Relaxed structures: F-43m ScPtSb(110) on F-43m InAs(110)

1 cell of ScPtSb(110) on 1 of InAs(110), with [1-10] along [1-10]; the film is strained by −4.0% and −4.0% in the plane and +3.4% along its normal. The learned potential PET-MAD placed the film on the substrate, for up to three pairs of terminations. DFT then relaxed up to 6 Å on each side of the interface, with the rest of the substrate held and the rest of the film rigid, and the same atoms of each slab alone.

The strained slab of F-43m ScPtSb(110) alone (10 Pt, 10 Sb and 10 Sc atoms), relaxed in r2SCAN+rVV10:
30
Lattice="4.3047 0 0 0 6.0877 0 0 0 34.56" pbc="T T F"
Sb 4.298 4.78 6.633
Sc 4.298 1.617 6.951
Pt 2.146 3.168 7.061
Pt 4.298 0.047 9.197
Sb 2.146 1.567 9.188
Sc 2.146 4.568 9.171
Sc 4.298 1.509 11.493
Pt 2.146 3.052 11.493
Sb 4.298 4.626 11.485
Pt 4.299 0.005 13.799
Sb 2.147 1.577 13.799
Sc 2.145 4.543 13.799
Sc 4.298 1.499 16.116
Pt 2.147 3.049 16.115
Sb 4.299 4.621 16.116
Pt 4.299 0.005 18.432
Sb 2.147 1.577 18.432
Sc 2.145 4.543 18.432
Sc 4.298 1.499 20.749
Pt 2.147 3.049 20.748
Sb 4.299 4.621 20.749
Pt 4.299 0.005 23.065
Sb 2.147 1.577 23.066
Sc 2.145 4.543 23.065
Sc 4.299 1.514 25.38
Pt 2.145 3.054 25.378
Sb 4.298 4.605 25.368
Pt 4.299 0.114 27.52
Sc 2.146 4.624 27.624
Sb 2.145 1.695 27.905
